Relaxed surfaces of MnCo3Ga4 (P4/mmm)

Miller indices refer to the conventional cell with roughly a = 2.8 Å, c = 12.4 Å. A slab's termination, or an adsorbate's site, needn't be the most stable one. Unless it was free, the lattice is the bulk crystal's, which may come from another functional.

A (205) slab (30 Co, 40 Ga and 10 Mn atoms, net moment 26.6 μB), relaxed in r2SCAN:
80
Lattice="2.8867 0 0 0 29.1036 0 0 0 25.8793" pbc="T T F"
Ga 1.443 2.141 7.041
Co 0 4.045 7.27
Ga 1.443 16.99 7.604
Co 0 0.41 7.792
Ga 1.443 27.591 7.895
Co 0 15.16 7.981
Ga 1.443 13.233 8.053
Ga 1.443 8.929 8.234
Ga 1.443 23.269 8.22
Mn 0 25.433 8.233
Mn 0 11.088 8.364
Co 0 21.435 8.846
Ga 1.443 5.133 8.942
Co 0 7.116 8.874
Ga 1.443 19.48 9.052
Co 0 2.944 9.247
Co 0 17.532 9.507
Ga 1.443 0.886 9.679
Ga 1.443 15.496 9.911
Co 0 28.026 10.053
Co 0 13.544 10.233
Ga 1.443 26.081 10.388
Ga 1.443 11.602 10.551
Mn 0 9.397 10.748
Mn 0 23.893 10.657
Ga 1.443 7.178 10.805
Ga 1.443 21.722 10.782
Co 0 5.147 10.974
Co 0 19.767 11.145
Ga 1.443 3.207 11.306
Ga 1.443 17.803 11.503
Co 0 1.234 11.669
Co 0 15.823 11.888
Ga 1.443 28.342 12.013
Ga 1.443 13.827 12.216
Co 0 26.36 12.377
Co 0 11.838 12.554
Ga 1.443 24.413 12.768
Mn 0 7.68 12.94
Ga 1.443 9.887 12.909
Mn 0 22.232 12.94
Ga 1.443 5.473 12.97
Ga 1.443 20.05 13.111
Co 0 3.522 13.326
Co 0 18.104 13.502
Ga 1.443 1.533 13.663
Ga 1.443 16.121 13.866
Co 0 28.64 13.991
Co 0 14.126 14.21
Ga 1.443 26.66 14.377
Ga 1.443 12.152 14.573
Co 0 24.696 14.734
Co 0 10.213 14.906
Mn 0 5.963 15.131
Ga 1.443 8.182 15.074
Ga 1.443 22.742 15.097
Mn 0 20.571 15.222
Ga 1.443 3.758 15.329
Ga 1.443 18.382 15.491
Co 0 1.816 15.646
Co 0 16.437 15.827
Ga 1.443 28.967 15.968
Ga 1.443 14.474 16.201
Co 0 26.932 16.373
Co 0 12.416 16.632
Ga 1.443 24.984 16.828
Ga 1.443 10.227 16.937
Co 0 8.244 17.006
Co 0 23.029 17.034
Mn 0 4.271 17.515
Ga 1.443 6.431 17.645
Mn 0 19.03 17.646
Ga 1.443 21.195 17.66
Ga 1.443 2.126 17.827
Co 0 0.2 17.898
Ga 1.443 16.873 17.984
Co 0 14.95 18.088
Ga 1.443 27.473 18.276
Co 0 11.314 18.609
Ga 1.443 13.218 18.838
